Relaxed structures from a DFT study of these cases:
- Zn in place of one Rh atom in the top plane of the Rh(100) surface
- Zn in place of one Rh atom 1.8 Å below the Rh(100) surface
- Zn in place of one Rh atom 3.7 Å below the Rh(100) surface

They can include metastable forms, forms that only their symmetry keeps from distorting, and reference structures, such as a clean host or a free molecule. Many lattices were held, and may come from another functional. Learned potentials proposed many of the starting structures, and made any amorphous part.

A slab (47 Rh and 1 Zn atoms), relaxed in rev-vdW-DF2 with the first 16 atoms held:
48
Lattice="7.6136 0 0 0 7.6136 0 0 0 23" pbc="T T F"
Rh 1.903 0 5.5
Rh 5.71 0 5.5
Rh 0 1.903 5.5
Rh 3.807 1.903 5.5
Rh 1.903 3.807 5.5
Rh 5.71 3.807 5.5
Rh 0 5.71 5.5
Rh 3.807 5.71 5.5
Rh 0 0 7.403
Rh 3.807 0 7.403
Rh 1.903 1.903 7.403
Rh 5.71 1.903 7.403
Rh 0 3.807 7.403
Rh 3.807 3.807 7.403
Rh 1.903 5.71 7.403
Rh 5.71 5.71 7.403
Rh 1.903 0.005 9.301
Rh 5.71 0.003 9.293
Rh 3.81 1.903 9.293
Rh 7.61 1.903 9.293
Rh 1.903 3.802 9.301
Rh 5.71 3.804 9.293
Rh 3.812 5.71 9.301
Rh 7.609 5.71 9.301
Rh 1.903 1.903 11.202
Rh 5.71 1.904 11.223
Rh 0.002 3.809 11.216
Rh 3.805 3.809 11.216
Rh 1.903 5.71 11.222
Rh 5.71 5.71 11.202
Rh 0.002 7.612 11.216
Rh 3.805 7.612 11.216
Rh 0.009 1.903 13.11
Rh 3.798 1.903 13.11
Rh 1.903 3.813 13.125
Rh 5.71 3.816 13.11
Rh 0.007 5.71 13.125
Rh 3.8 5.71 13.125
Rh 1.903 7.607 13.125
Rh 5.71 7.605 13.11
Rh 3.822 0.015 14.948
Rh 7.598 0.015 14.948
Rh 1.903 1.903 14.93
Rh 5.71 1.904 14.936
Rh 3.822 3.792 14.948
Rh 7.598 3.792 14.948
Rh 5.71 5.71 14.93
Zn 1.903 5.71 15.063

A slab (47 Rh and 1 Zn atoms), relaxed in rev-vdW-DF2 with the first 16 atoms held:
48
Lattice="7.6136 0 0 0 7.6136 0 0 0 23" pbc="T T F"
Rh 1.903 0 5.5
Rh 5.71 0 5.5
Rh 0 1.903 5.5
Rh 3.807 1.903 5.5
Rh 1.903 3.807 5.5
Rh 5.71 3.807 5.5
Rh 0 5.71 5.5
Rh 3.807 5.71 5.5
Rh 0 0 7.403
Rh 3.807 0 7.403
Rh 1.903 1.903 7.403
Rh 5.71 1.903 7.403
Rh 0 3.807 7.403
Rh 3.807 3.807 7.403
Rh 1.903 5.71 7.403
Rh 5.71 5.71 7.403
Rh 1.904 0 9.294
Rh 5.71 0 9.294
Rh 0 1.903 9.303
Rh 3.807 1.903 9.289
Rh 1.904 3.807 9.294
Rh 5.71 3.807 9.294
Rh 0 5.71 9.289
Rh 3.807 5.71 9.296
Rh 1.914 1.903 11.206
Rh 5.699 1.903 11.206
Rh 0 3.818 11.206
Rh 3.807 3.812 11.215
Rh 1.908 5.71 11.215
Rh 5.706 5.71 11.215
Rh 0 7.603 11.206
Rh 3.807 7.609 11.215
Rh 1.903 0.001 13.116
Rh 5.711 0.001 13.116
Zn 0 1.904 13.078
Rh 3.807 1.903 13.118
Rh 1.903 3.806 13.116
Rh 5.711 3.806 13.116
Rh 0 5.71 13.118
Rh 3.807 5.71 13.146
Rh 0 0.022 14.94
Rh 1.882 1.903 14.94
Rh 5.732 1.903 14.94
Rh 0 3.785 14.94
Rh 3.807 0.008 14.954
Rh 3.807 3.799 14.954
Rh 1.896 5.71 14.954
Rh 5.718 5.71 14.954

A slab (47 Rh and 1 Zn atoms), relaxed in rev-vdW-DF2 with the first 16 atoms held:
48
Lattice="7.6136 0 0 0 7.6136 0 0 0 23" pbc="T T F"
Rh 1.903 0 5.5
Rh 5.71 0 5.5
Rh 0 1.903 5.5
Rh 3.807 1.903 5.5
Rh 1.903 3.807 5.5
Rh 5.71 3.807 5.5
Rh 0 5.71 5.5
Rh 3.807 5.71 5.5
Rh 0 0 7.403
Rh 3.807 0 7.403
Rh 1.903 1.903 7.403
Rh 5.71 1.903 7.403
Rh 0 3.807 7.403
Rh 3.807 3.807 7.403
Rh 1.903 5.71 7.403
Rh 5.71 5.71 7.403
Rh 1.9 0 9.291
Rh 5.713 0 9.291
Rh 0 1.899 9.296
Rh 3.807 1.907 9.291
Rh 1.908 3.807 9.296
Rh 5.706 3.807 9.296
Rh 0 5.715 9.296
Rh 3.807 5.707 9.291
Rh 0 0 11.214
Rh 3.807 0 11.224
Rh 1.92 1.887 11.212
Rh 5.694 1.887 11.212
Zn 0 3.807 11.2
Rh 3.807 3.807 11.214
Rh 1.92 5.727 11.212
Rh 5.694 5.726 11.212
Rh 1.901 0 13.129
Rh 5.713 0 13.129
Rh 0 1.912 13.123
Rh 3.807 1.906 13.129
Rh 1.895 3.807 13.123
Rh 5.719 3.807 13.123
Rh 0 5.702 13.123
Rh 3.807 5.708 13.129
Rh 0 0 14.948
Rh 3.807 0 14.948
Rh 3.807 3.807 14.948
Rh 1.903 1.904 14.956
Rh 5.711 1.904 14.956
Rh 0 3.807 14.95
Rh 1.903 5.709 14.956
Rh 5.711 5.71 14.957
